Relaxed point defects in In3GaSe3 (Pnnm)

Each is one defect in a periodic cell, named by the atoms that it adds and removes. Nearby atoms may have rearranged, and its site needn't be the most stable one. Unless it was free, the lattice is the bulk crystal's, which may come from another functional.

Ga in place of one Se atom (Ga13In36Se35, charge -3), relaxed in r2SCAN+rVV10:
84
Lattice="0 0 -11.9331 0 -12.2291 0 -15.2217 0 0" pbc="T T T"
Se -13.791 -10.298 -11.905
In -4.251 -8.015 -11.923
Ga -14.677 -7.937 -11.918
In -8.719 -7.401 -11.924
In -12.564 -6.406 -11.92
In -2.536 -5.706 -11.929
Se -11.785 -1.631 -11.928
In -3.052 -1.943 -10.192
In -1.2 -11.106 -10.024
Se -6.168 -8.038 -9.951
Se -9.111 -4.184 -9.966
Ga -8.205 -1.84 -9.966
In -14.176 -1.353 -9.951
In -4.943 -12.071 -9.905
Ga -6.996 -10.416 -9.946
In -11.97 -10.257 -9.925
Se -0.93 -7.958 -9.928
Se -11.101 -7.758 -9.945
Se -4.163 -4.402 -9.945
Se -14.261 -4.327 -9.879
In -10.318 -0.293 -9.945
Se -3.533 -10.558 -7.959
In -4.364 -8.064 -7.96
Ga -14.641 -7.966 -7.959
In -12.545 -6.392 -7.951
In -2.738 -5.774 -8.003
In -6.49 -4.846 -8.02
Ga -0.584 -4.271 -7.956
Se -6.731 -1.883 -7.966
Se -8.54 -10.368 -7.938
Se -13.749 -10.293 -7.924
In -8.728 -7.387 -7.941
In -10.884 -4.133 -7.944
Se -1.472 -1.945 -7.911
Se -11.704 -1.637 -7.946
In -4.916 -11.913 -5.959
In -1.208 -10.921 -5.998
Ga -7.052 -10.404 -5.954
Se -6.166 -8.044 -5.954
Se -0.912 -7.968 -5.965
Se -11.077 -7.754 -5.953
Se -4.191 -4.463 -5.97
Se -14.309 -4.288 -5.982
Se -9.058 -4.199 -5.972
In -3.31 -1.978 -5.98
Ga -8.232 -1.841 -5.972
In -14.2 -1.233 -5.986
In -10.318 -0.277 -5.979
In -11.948 -10.235 -5.931
Se -1.458 -1.939 -4.062
Se -3.494 -10.574 -3.989
Se -13.791 -10.331 -3.965
Se -8.54 -10.345 -3.967
In -4.333 -8.082 -3.969
Ga -14.648 -7.988 -3.96
In -12.567 -6.392 -3.953
In -2.725 -5.776 -3.958
Ga -0.579 -4.267 -4.003
In -10.889 -4.144 -3.997
Se -6.738 -1.868 -3.985
Se -11.724 -1.652 -3.993
In -8.726 -7.373 -3.938
In -6.455 -4.823 -3.929
Se -14.265 -4.339 -2.076
In -4.934 -12.088 -2.018
Ga -6.983 -10.419 -1.984
In -11.993 -10.269 -1.969
Se -6.133 -8.048 -1.983
Se -0.924 -7.96 -1.972
Se -11.127 -7.773 -1.979
Se -4.131 -4.407 -2.003
Se -9.112 -4.177 -1.972
Ga -8.218 -1.838 -1.983
In -14.146 -1.379 -1.97
In -10.331 -0.294 -2.01
In -1.19 -11.095 -1.92
In -3.02 -1.947 -1.77
Se -3.553 -10.568 -0.001
Se -8.534 -10.347 -0.003
In -6.392 -4.905 -0.028
In -10.937 -4.123 -0.006
Ga -0.567 -3.843 -0.003
Se -6.7 -1.886 -0.017
Ga -1.12 -1.397 -0.01

Ga in place of one Se atom (Ga13In36Se35, charge +2, atomic moments summing to 0.6 μB), relaxed in r2SCAN+rVV10:
84
Lattice="0 0 -11.9331 0 -12.2291 0 -15.2217 0 0" pbc="T T T"
Se -8.517 -10.469 -11.931
Se -3.668 -10.473 -11.931
Se -13.606 -10.268 -11.924
In -8.695 -7.47 -11.923
In -10.799 -4.191 -11.929
In -3.057 -2.023 -10.375
In -1.475 -10.735 -10.04
Se -0.928 -7.981 -9.998
Se -14.409 -4.257 -10.042
In -4.952 -12.112 -9.944
Ga -7.04 -10.485 -9.914
In -11.883 -10.268 -9.855
Se -6.248 -8.112 -9.868
Se -11.033 -7.782 -9.901
Se -4.2 -4.399 -9.924
Se -9.075 -4.234 -9.888
Ga -8.185 -1.898 -9.923
In -13.929 -1.511 -9.95
In -10.262 -0.313 -9.937
Se -1.413 -1.879 -8.14
Se -3.434 -10.659 -8.023
Se -13.872 -10.372 -8.026
In -4.272 -8.137 -8.011
Ga -14.68 -7.999 -7.96
In -12.558 -6.464 -7.965
In -2.734 -5.785 -8.01
Ga -0.617 -4.245 -7.982
In -10.987 -4.144 -7.978
Se -11.844 -1.651 -8.004
Se -8.527 -10.411 -7.892
In -6.468 -4.875 -7.928
Se -6.701 -1.895 -7.923
In -8.736 -7.384 -7.836
In -1.154 -10.982 -5.962
Ga -6.968 -10.418 -5.974
In -12.155 -10.3 -5.961
Se -6.014 -8.129 -5.973
Se -0.951 -7.997 -5.963
Se -11.228 -7.818 -5.965
Se -4.051 -4.438 -5.979
Se -14.364 -4.247 -5.978
Se -9.202 -4.174 -5.973
In -3.095 -1.968 -5.968
Ga -8.263 -1.874 -5.97
In -14.146 -1.279 -5.965
In -10.257 -0.147 -5.98
In -4.951 -12.101 -5.944
In -8.726 -7.411 -4.071
In -6.47 -4.855 -4.067
Se -8.523 -10.445 -4.04
Ga -14.678 -7.993 -3.972
In -12.556 -6.454 -3.972
Ga -0.617 -4.244 -3.961
In -10.972 -4.142 -3.958
Se -6.699 -1.901 -4.032
Se -3.436 -10.635 -3.913
Se -13.87 -10.363 -3.894
In -4.293 -8.119 -3.924
In -2.735 -5.78 -3.95
Se -11.81 -1.641 -3.936
Se -1.411 -1.879 -3.792
In -11.883 -10.264 -2.06
Se -6.264 -8.13 -2.073
In -4.924 -12.109 -1.952
Ga -7.036 -10.513 -2.023
Se -11.038 -7.779 -2.033
Se -4.199 -4.372 -2.032
Se -9.069 -4.237 -2.04
Ga -8.183 -1.897 -2.019
In -13.919 -1.509 -1.995
In -10.257 -0.307 -2.012
In -1.465 -10.734 -1.912
Se -0.93 -7.973 -1.929
Se -14.41 -4.262 -1.909
In -3.028 -2.019 -1.541
In -4.579 -8.021 -0.01
Ga -14.595 -7.949 0
In -12.439 -6.461 -0.001
In -2.921 -5.781 -0.019
In -6.511 -4.896 -0.036
Ga -0.822 -4.159 -0.008
Se -6.712 -1.956 -0.007
Se -11.666 -1.692 -0.003
Ga -0.085 -0.066 -0.006

Ga in place of one Se atom (Ga13In36Se35, charge -2, atomic moments summing to 0.6 μB), loosely relaxed in r2SCAN+rVV10:
84
Lattice="0 0 -11.9331 0 -12.2291 0 -15.2217 0 0" pbc="T T T"
Se -13.775 -10.308 -11.922
Se -8.543 -10.337 -11.924
Ga -14.664 -7.954 -11.921
In -8.713 -7.379 -11.915
In -12.543 -6.431 -11.921
In -2.581 -5.694 -11.918
Ga -0.511 -3.975 -11.889
In -1.263 -11.11 -10.109
In -3.061 -1.936 -10.131
In -14.153 -1.475 -10.055
Ga -6.985 -10.401 -9.951
Se -9.099 -4.182 -9.952
Ga -8.208 -1.84 -9.954
In -4.949 -12.063 -9.889
In -11.966 -10.267 -9.937
Se -6.147 -8.03 -9.948
Se -0.923 -8.009 -9.936
Se -11.094 -7.779 -9.939
Se -4.162 -4.375 -9.929
In -10.325 -0.303 -9.945
Se -14.242 -4.379 -9.845
Se -3.498 -10.557 -7.966
Se -13.783 -10.344 -7.967
In -4.353 -8.07 -7.955
Ga -14.649 -7.997 -7.96
In -2.749 -5.769 -7.981
In -6.491 -4.841 -7.995
Se -6.727 -1.875 -7.959
Se -11.749 -1.663 -7.975
Se -8.528 -10.361 -7.946
In -8.731 -7.396 -7.925
In -12.542 -6.428 -7.944
Ga -0.588 -4.286 -7.927
In -10.9 -4.153 -7.945
Se -1.433 -1.939 -7.9
In -4.904 -11.898 -5.956
In -1.206 -10.927 -5.982
Ga -7.044 -10.393 -5.958
In -11.978 -10.259 -5.964
Se -6.163 -8.033 -5.96
Se -0.922 -7.983 -5.961
Se -11.096 -7.783 -5.952
Se -4.164 -4.431 -5.96
Se -14.313 -4.296 -5.963
Se -9.07 -4.186 -5.969
In -3.269 -1.947 -5.975
Ga -8.238 -1.833 -5.976
In -14.19 -1.246 -5.979
In -10.351 -0.301 -5.991
Se -1.415 -1.923 -4.051
Se -3.495 -10.522 -3.99
Se -13.785 -10.318 -3.973
Se -8.54 -10.346 -3.97
Ga -14.652 -7.981 -3.965
In -4.347 -8.038 -3.968
In -8.728 -7.366 -3.953
In -12.559 -6.407 -3.951
Ga -0.57 -4.275 -3.976
In -10.9 -4.146 -3.995
Se -6.742 -1.852 -3.989
Se -11.754 -1.661 -3.985
In -2.738 -5.738 -3.934
In -6.436 -4.798 -3.932
Se -14.244 -4.342 -2.058
In -4.946 -11.976 -2.029
Ga -7.028 -10.385 -1.974
In -11.988 -10.263 -1.986
Se -6.147 -8.031 -1.983
Se -0.916 -7.96 -1.97
Se -11.11 -7.775 -1.981
Se -4.088 -4.293 -1.974
Se -9.106 -4.17 -1.984
Ga -8.224 -1.827 -1.984
In -10.34 -0.29 -2.032
In -1.178 -11.088 -1.935
In -14.168 -1.396 -1.93
In -3.04 -1.806 -1.846
Se -3.57 -10.533 -0.003
In -4.279 -7.998 0
In -6.38 -4.848 -0.044
In -10.913 -4.15 -0.003
Se -6.714 -1.868 -0.011
Se -11.771 -1.658 -0.002
Ga -1.151 -1.583 -0.015

Se in place of one In atom (Ga12In35Se37, charge +1), relaxed in r2SCAN+rVV10:
84
Lattice="0 0 -11.9331 0 -12.2291 0 -15.2217 0 0" pbc="T T T"
Se -13.661 -10.396 -11.867
Se -8.493 -10.272 -11.915
In -8.72 -7.287 -11.918
In -12.503 -6.454 -11.887
In -6.503 -4.768 -11.876
In -10.9 -4.149 -11.919
Se -1.589 -2.078 -11.927
Se -6.718 -1.828 -11.93
Se -11.746 -1.657 -11.908
Ga -14.55 -8.078 -11.839
Se -14.556 -4.474 -10.058
In -4.84 -11.821 -9.979
Ga -6.962 -10.299 -9.968
In -14.143 -1.403 -9.976
In -1.068 -11.007 -9.91
In -11.869 -10.264 -9.881
Se -0.896 -8.074 -9.918
Se -6.041 -7.914 -9.949
Se -11.036 -7.773 -9.914
Se -4.251 -4.45 -9.949
Se -9.081 -4.179 -9.933
In -3.418 -1.999 -9.906
Ga -8.19 -1.824 -9.927
In -10.304 -0.321 -9.909
Se -8.448 -10.321 -7.973
In -12.519 -6.439 -7.954
In -2.83 -5.741 -8.025
In -6.47 -4.776 -8.002
Ga -0.699 -4.288 -7.959
In -10.91 -4.141 -7.962
Se -1.511 -1.921 -7.991
Se -3.439 -10.578 -7.944
Se -13.714 -10.321 -7.922
In -4.269 -8.096 -7.916
Ga -14.629 -7.99 -7.94
In -8.686 -7.327 -7.945
Se -6.701 -1.821 -7.938
Se -11.76 -1.652 -7.937
In -4.899 -11.912 -5.952
In -1.084 -10.967 -5.956
Ga -6.991 -10.359 -5.966
Se -6.121 -8.021 -5.977
Se -11.062 -7.749 -5.955
Se -4.204 -4.424 -5.967
Se -14.353 -4.257 -6.027
Se -9.117 -4.182 -5.952
In -3.287 -1.957 -5.975
In -14.125 -1.26 -5.996
In -10.311 -0.322 -5.952
In -11.895 -10.254 -5.943
Se -0.877 -7.999 -5.922
Ga -8.189 -1.841 -5.945
In -2.676 -5.861 -4.159
In -6.615 -4.913 -4.063
Se -3.421 -10.565 -3.978
Se -13.704 -10.348 -3.954
Se -8.478 -10.329 -3.954
In -4.302 -8.103 -4.024
Ga -14.581 -8.011 -3.959
In -8.787 -7.396 -3.967
In -12.516 -6.419 -3.955
Ga -0.628 -4.268 -4.049
In -10.925 -4.113 -3.97
Se -6.691 -1.874 -3.956
Se -1.472 -1.928 -3.981
Se -11.791 -1.63 -3.958
In -4.874 -11.78 -1.959
In -1.064 -11.088 -1.954
In -11.897 -10.26 -1.959
Ga -7.014 -10.294 -1.953
Se -6.08 -7.926 -2.017
Se -11.068 -7.763 -1.98
Se -14.431 -4.399 -2.008
Se -4.282 -4.349 -1.953
Se -9.11 -4.178 -1.989
In -3.299 -1.862 -2.006
Ga -8.201 -1.84 -1.986
In -10.311 -0.318 -1.985
Se -0.782 -8.208 -1.904
In -14.104 -1.372 -1.937
Se -2.616 -5.947 -1.071
Ga -0.761 -4.345 -0.106
Se -3.348 -10.411 -0.008
In -4.337 -7.982 -0.032

Se in place of one In atom (Ga12In35Se37, charge +3), relaxed in r2SCAN+rVV10:
84
Lattice="0 0 -11.9331 0 -12.2291 0 -15.2217 0 0" pbc="T T T"
Se -8.607 -10.384 -11.932
Se -13.675 -10.293 -11.931
Se -4.319 -8.028 -11.916
In -2.645 -5.935 -11.919
In -6.47 -4.895 -11.921
In -10.806 -4.105 -11.929
Se -11.792 -1.669 -11.93
In -4.778 -11.764 -10.052
Ga -7.007 -10.355 -10.071
Se -4.13 -4.458 -10.01
Ga -8.18 -1.885 -9.953
In -3.271 -1.939 -10.024
In -10.313 -0.376 -9.975
In -1.1 -10.875 -9.855
In -11.879 -10.284 -9.925
Se -0.81 -7.965 -9.929
Se -14.281 -4.314 -9.912
Se -9.077 -4.237 -9.9
In -14.137 -1.233 -9.938
Se -11.034 -7.743 -9.796
Se -6.811 -7.874 -9.636
In -8.956 -8.195 -8.112
Se -8.418 -10.77 -7.969
Se -3.547 -10.424 -8.005
In -4.602 -7.988 -8.018
In -12.691 -6.135 -8.044
In -2.797 -5.821 -7.977
In -6.431 -4.766 -7.957
Ga -0.662 -4.301 -7.96
Se -1.471 -1.941 -8.018
Se -6.646 -1.828 -7.99
Se -13.629 -10.212 -7.882
Ga -14.588 -7.927 -7.887
In -10.839 -4.065 -7.904
Se -11.766 -1.613 -7.931
In -4.757 -11.921 -5.974
In -1.122 -10.901 -5.986
Ga -6.897 -10.489 -5.963
In -11.753 -10.242 -5.956
Se -6.384 -8.07 -5.955
Se -0.923 -7.951 -5.97
Se -10.48 -7.727 -5.961
Se -4.137 -4.427 -5.963
Se -14.406 -4.206 -5.969
Se -9.011 -4.246 -5.967
In -3.204 -1.977 -5.983
Ga -8.124 -1.886 -5.965
In -14.144 -1.223 -5.964
In -10.274 -0.396 -5.969
Ga -14.593 -7.933 -4.05
Se -8.419 -10.762 -3.959
Se -13.658 -10.229 -4.042
In -6.446 -4.769 -3.972
Ga -0.672 -4.299 -3.979
In -10.827 -4.08 -4.023
Se -6.645 -1.826 -3.952
Se -11.757 -1.63 -3.989
Se -3.518 -10.427 -3.95
In -4.586 -7.998 -3.914
In -12.678 -6.157 -3.93
In -2.804 -5.818 -3.939
Se -1.481 -1.933 -3.939
In -8.931 -8.182 -3.825
Se -6.789 -7.882 -2.288
Se -11.043 -7.753 -2.153
In -1.08 -10.859 -2.042
In -11.888 -10.293 -2.006
Se -0.811 -7.957 -2.004
Se -14.279 -4.311 -2.037
Se -9.07 -4.235 -2.022
Ga -8.176 -1.879 -1.98
In -14.128 -1.238 -2.023
In -10.313 -0.377 -1.969
In -4.774 -11.764 -1.907
Ga -7.003 -10.36 -1.863
Se -4.139 -4.469 -1.908
In -3.282 -1.946 -1.936
Se -3.233 -10.188 -0.01
Ga -14.556 -7.996 -0.001
In -8.785 -7.247 -0.01
In -12.567 -6.269 -0.032
Ga -0.541 -4.362 -0.01
Se -1.375 -2.014 -0.016
Se -6.698 -1.927 -0.002

Se in place of one In atom (Ga12In35Se37, charge -1), loosely relaxed in r2SCAN+rVV10:
84
Lattice="0 0 -11.9331 0 -12.2291 0 -15.2217 0 0" pbc="T T T"
Ga -14.576 -8.058 -11.921
In -12.489 -6.457 -11.929
In -10.839 -4.178 -11.928
Se -1.664 -2.277 -11.919
Se -2.73 -5.846 -11.549
In -14.159 -1.404 -10.098
In -4.834 -11.792 -9.968
Ga -6.961 -10.286 -9.975
Se -6.023 -7.948 -10.01
Se -14.357 -4.423 -10.016
In -1.043 -11.081 -9.889
In -11.855 -10.252 -9.937
Se -0.772 -8.204 -9.885
Se -11.038 -7.76 -9.934
Se -9.073 -4.203 -9.894
Ga -8.201 -1.857 -9.925
In -3.408 -1.94 -9.908
In -10.296 -0.322 -9.946
Se -4.762 -4.132 -9.618
In -2.788 -5.769 -8.646
Se -8.434 -10.296 -7.97
In -4.23 -8.047 -7.976
In -8.668 -7.313 -7.976
In -12.525 -6.439 -7.957
Ga -0.705 -4.329 -8.041
In -10.992 -4.1 -7.985
Se -1.46 -1.935 -8.026
Se -11.844 -1.607 -7.986
Se -3.42 -10.559 -7.95
Se -13.631 -10.381 -7.917
Ga -14.558 -8.071 -7.911
Se -6.833 -1.766 -7.852
In -6.602 -4.702 -7.585
Se -3.948 -4.504 -6.061
In -4.887 -11.971 -5.978
In -1.104 -10.967 -5.969
Ga -6.946 -10.358 -5.973
Se -6.026 -8.036 -5.992
Se -0.879 -8.047 -5.964
Se -14.453 -4.352 -6.03
In -3.227 -2.009 -5.977
In -14.22 -1.307 -6.011
In -11.85 -10.18 -5.922
Se -11.004 -7.702 -5.946
Se -9.312 -4.121 -5.93
Ga -8.347 -1.794 -5.922
In -10.461 -0.334 -5.923
In -6.421 -4.712 -4.246
Se -3.418 -10.601 -3.991
Se -13.689 -10.359 -3.964
In -4.217 -8.103 -4.015
Ga -14.624 -8.044 -3.976
In -8.602 -7.228 -3.974
In -12.553 -6.448 -3.959
Ga -0.651 -4.326 -3.981
Se -6.769 -1.806 -4.034
Se -8.392 -10.273 -3.947
In -2.814 -5.73 -3.915
In -11.061 -4.08 -3.923
Se -1.432 -1.94 -3.947
Se -11.936 -1.597 -3.908
Se -4.477 -4.343 -2.235
In -1.044 -11.008 -2.025
Ga -6.915 -10.297 -1.96
In -11.856 -10.235 -1.987
Se -0.858 -8.098 -1.974
Se -5.953 -7.953 -1.96
Se -11.047 -7.74 -2.01
Se -14.401 -4.45 -1.965
Se -9.113 -4.194 -2.046
In -3.37 -2.015 -2.046
Ga -8.219 -1.861 -2.015
In -10.307 -0.312 -2.015
In -4.824 -11.864 -1.948
In -14.221 -1.393 -1.818
Se -3.302 -10.512 0
Se -13.653 -10.371 0.001
Se -8.456 -10.3 -0.013
In -4.137 -8.045 -0.004
In -8.637 -7.275 -0.018
In -6.388 -4.778 -0.008
Ga -0.671 -4.561 -0.009
Se -6.75 -1.831 -0.02
Se -11.676 -1.675 -0.001

Se in place of one In atom (Ga12In35Se37, charge -3), loosely relaxed in r2SCAN+rVV10:
84
Lattice="0 0 -11.9331 0 -12.2291 0 -15.2217 0 0" pbc="T T T"
Se -8.579 -10.429 -11.909
In -8.635 -7.357 -11.884
In -6.392 -4.876 -11.888
Se -6.776 -1.929 -11.922
In -4.888 -11.89 -10.017
In -1.131 -10.984 -10.036
In -12.018 -10.308 -10.013
Se -11.144 -7.816 -9.98
In -14.067 -1.142 -9.979
Ga -7.055 -10.423 -9.93
Se -6.247 -8.085 -9.896
Se -4.298 -4.437 -9.885
Se -9.154 -4.238 -9.918
Se -14.233 -4.132 -9.923
In -3.377 -2.012 -9.944
Ga -8.257 -1.909 -9.928
In -10.323 -0.306 -9.944
Se -0.953 -8.096 -9.833
In -2.707 -5.86 -8.135
Se -3.499 -10.61 -7.96
In -4.369 -8.113 -7.984
In -8.429 -7.14 -7.952
In -12.507 -6.535 -7.96
Ga -0.635 -4.263 -8.017
In -11.009 -4.172 -7.973
Se -6.744 -1.891 -7.951
Se -1.514 -1.929 -7.99
Se -13.736 -10.401 -7.933
Se -8.537 -10.409 -7.937
Ga -14.625 -8.062 -7.949
Se -11.808 -1.667 -7.949
In -6.252 -4.737 -7.82
Ga -7.054 -10.461 -5.96
In -11.855 -10.265 -6.022
Se -0.89 -8.053 -5.975
Se -11.037 -7.787 -6.007
Se -14.449 -4.345 -5.957
Se -9.193 -4.215 -5.999
In -3.32 -2.036 -5.98
Ga -8.258 -1.911 -5.991
In -14.144 -1.344 -5.952
In -10.281 -0.306 -6.023
In -4.904 -11.942 -5.943
In -1.171 -10.987 -5.941
Se -6.111 -8.112 -5.933
Se -4.002 -4.538 -5.944
Se -13.645 -10.405 -4.052
Ga -14.559 -8.084 -4.067
In -6.3 -4.776 -4.094
Se -3.544 -10.481 -3.998
Se -8.588 -10.441 -4.005
In -8.518 -7.229 -4.018
In -12.463 -6.53 -4.024
In -10.961 -4.163 -3.986
Se -1.519 -1.974 -3.97
Se -6.774 -1.907 -4.02
Se -11.73 -1.642 -4.005
Ga -0.648 -4.314 -3.906
In -4.385 -7.929 -3.823
In -2.483 -5.966 -2.94
Se -0.84 -8.301 -2.158
Se -14.115 -4.05 -2.083
In -4.898 -11.789 -1.968
In -1.188 -11.179 -1.975
Ga -7.115 -10.4 -2.004
Se -6.41 -8.041 -2.01
Se -11.095 -7.801 -1.985
Se -9.128 -4.264 -2.013
Se -4.468 -4.258 -2.022
Ga -8.242 -1.931 -1.996
In -3.391 -1.907 -2.036
In -13.985 -1.134 -2.022
In -10.291 -0.306 -2
In -11.978 -10.296 -1.935
Se -1.785 -5.718 -0.214
Ga -0.3 -3.929 -0.081
Se -3.487 -10.527 -0.006
Se -13.783 -10.236 -0.015
In -4.25 -7.746 -0.04
Ga -15.085 -7.356 -0.045
In -12.565 -6.551 -0.024
In -10.945 -4.232 -0.007
Se -1.539 -1.821 -0.026
Se -11.72 -1.696 -0.008

Se in place of one In atom (Ga12In35Se37, charge -2, atomic moments summing to 0.7 μB), loosely relaxed in r2SCAN+rVV10:
84
Lattice="0 0 -11.9331 0 -12.2291 0 -15.2217 0 0" pbc="T T T"
Se -3.408 -10.456 -11.928
Se -13.816 -10.208 -11.909
Ga -15.014 -7.587 -11.867
In -12.604 -6.498 -11.923
In -10.966 -4.2 -11.929
Ga -0.449 -4.079 -11.89
Se -1.558 -1.914 -11.916
Se -11.747 -1.673 -11.919
Se -1.87 -5.954 -11.644
In -4.88 -11.802 -9.983
Ga -7.061 -10.361 -9.959
In -11.983 -10.274 -9.994
Se -11.102 -7.782 -9.975
In -10.302 -0.284 -9.953
In -1.137 -11.245 -9.948
Se -6.276 -7.995 -9.949
Se -4.498 -4.31 -9.87
Se -9.123 -4.228 -9.944
Se -14.215 -4.122 -9.906
In -3.431 -1.959 -9.935
Ga -8.242 -1.889 -9.949
In -13.983 -1.216 -9.905
Se -0.819 -8.402 -9.709
In -2.491 -5.997 -8.901
Se -8.545 -10.389 -7.956
In -4.331 -7.994 -8.045
In -8.564 -7.275 -8.002
Ga -0.678 -4.306 -8.017
In -10.932 -4.156 -7.957
Se -1.564 -1.973 -7.991
Se -3.532 -10.545 -7.94
In -12.466 -6.5 -7.934
Se -6.779 -1.87 -7.93
Se -11.72 -1.642 -7.928
Se -13.583 -10.408 -7.845
Ga -14.525 -8.106 -7.837
In -6.397 -4.76 -7.82
In -4.919 -11.941 -5.975
In -1.152 -10.968 -6.006
Ga -7.04 -10.422 -5.974
Se -6.12 -8.07 -6.011
Se -4.067 -4.521 -5.997
Se -14.445 -4.323 -6
In -3.342 -2.031 -5.964
In -14.155 -1.311 -6.008
In -11.77 -10.227 -5.899
Se -0.875 -8.041 -5.949
Se -10.971 -7.738 -5.938
Se -9.179 -4.214 -5.937
Ga -8.25 -1.902 -5.937
In -10.287 -0.32 -5.91
Se -3.491 -10.578 -4.004
Se -13.68 -10.387 -4.009
Se -8.506 -10.36 -3.963
Ga -14.597 -8.066 -4
In -4.346 -8.085 -3.993
In -12.509 -6.495 -3.987
In -6.286 -4.741 -4.046
Ga -0.649 -4.272 -3.959
In -11.008 -4.133 -3.97
Se -6.743 -1.875 -3.977
Se -1.496 -1.92 -3.984
Se -11.823 -1.633 -3.964
In -8.506 -7.17 -3.945
In -2.754 -5.8 -3.869
Se -0.921 -8.132 -2.115
In -1.098 -10.996 -1.955
Ga -7.025 -10.389 -1.981
Se -6.181 -8.033 -2.03
Se -11.148 -7.773 -1.955
Se -4.268 -4.393 -2.041
Se -14.314 -4.226 -2.006
Se -9.175 -4.206 -2.01
In -3.348 -1.973 -2.023
Ga -8.262 -1.884 -2
In -14.103 -1.218 -1.953
In -10.327 -0.279 -1.987
In -4.852 -11.843 -1.932
In -12.011 -10.271 -1.905
In -6.384 -4.83 -0.053
Se -8.551 -10.366 -0.015
In -4.312 -7.857 -0.01
In -8.679 -7.302 -0.04
Se -6.767 -1.9 -0.022

Se in place of one Ga atom (Ga11In36Se37, charge +1), loosely relaxed in r2SCAN+rVV10:
84
Lattice="0 0 -11.9331 0 -12.2291 0 -15.2217 0 0" pbc="T T T"
Se -8.538 -10.321 -11.923
Ga -14.622 -7.985 -11.925
In -8.749 -7.332 -11.892
In -12.543 -6.412 -11.915
Ga -7.025 -10.35 -9.969
Se -6.054 -8.039 -9.985
Se -4.038 -4.54 -9.992
Se -9.128 -4.164 -9.963
Ga -8.206 -1.835 -9.966
In -10.304 -0.28 -9.96
In -4.949 -11.928 -9.92
In -1.083 -10.959 -9.896
In -11.947 -10.246 -9.941
Se -0.89 -7.945 -9.931
Se -11.119 -7.742 -9.931
In -3.38 -2.009 -9.884
In -14.041 -1.376 -9.87
Se -14.171 -4.437 -9.65
Se -3.477 -10.601 -7.963
Se -8.524 -10.347 -7.98
In -8.744 -7.375 -7.997
In -6.526 -4.856 -8.028
Se -1.483 -1.965 -7.979
Se -6.707 -1.868 -7.984
Se -13.717 -10.33 -7.922
In -4.325 -8.113 -7.938
Ga -14.62 -7.996 -7.905
In -12.561 -6.386 -7.947
In -2.72 -5.832 -7.893
Ga -0.605 -4.315 -7.86
In -10.898 -4.126 -7.949
Se -11.713 -1.617 -7.936
In -4.932 -11.93 -5.97
In -1.142 -11.013 -5.951
Ga -7.042 -10.388 -5.979
In -11.867 -10.208 -5.952
Se -6.182 -8.039 -5.989
Se -4.235 -4.449 -5.986
Se -14.298 -4.255 -5.951
Se -9.067 -4.201 -5.969
In -3.302 -1.977 -5.996
Ga -8.182 -1.863 -5.97
In -14.082 -1.262 -5.967
In -10.247 -0.261 -5.977
Se -0.914 -8.043 -5.94
Se -11.019 -7.715 -5.946
In -2.753 -5.827 -4.063
Ga -0.655 -4.293 -4.091
Se -3.508 -10.578 -3.984
Se -8.518 -10.365 -3.96
Se -13.701 -10.313 -3.973
In -4.368 -8.094 -4.009
Ga -14.62 -7.986 -3.985
In -12.529 -6.414 -3.976
In -6.554 -4.886 -3.969
In -10.897 -4.117 -3.982
Se -1.513 -1.951 -3.988
Se -6.7 -1.877 -3.973
Se -11.706 -1.607 -3.993
In -8.735 -7.419 -3.917
Se -14.258 -4.361 -2.249
In -3.442 -1.998 -2.11
In -14.041 -1.255 -2.075
In -4.958 -11.901 -2.009
In -1.122 -10.952 -2.049
Ga -7.04 -10.345 -1.962
In -11.916 -10.235 -1.966
Se -6.097 -8.017 -1.956
Se -0.896 -7.942 -1.979
Se -11.088 -7.736 -1.975
Se -4.081 -4.527 -1.97
Se -9.119 -4.173 -1.972
Ga -8.195 -1.843 -1.981
In -10.289 -0.279 -1.988
Se -0.4 -3.959 -0.06
Se -1.665 -1.807 -0.062
Se -3.429 -10.689 -0.008
Se -13.766 -10.323 0.001
In -4.23 -8.194 -0.018
In -2.632 -5.836 -0.038
In -6.495 -4.854 -0.004
In -10.953 -4.114 -0.004
Se -6.687 -1.866 -0.005
Se -11.787 -1.626 -0.006
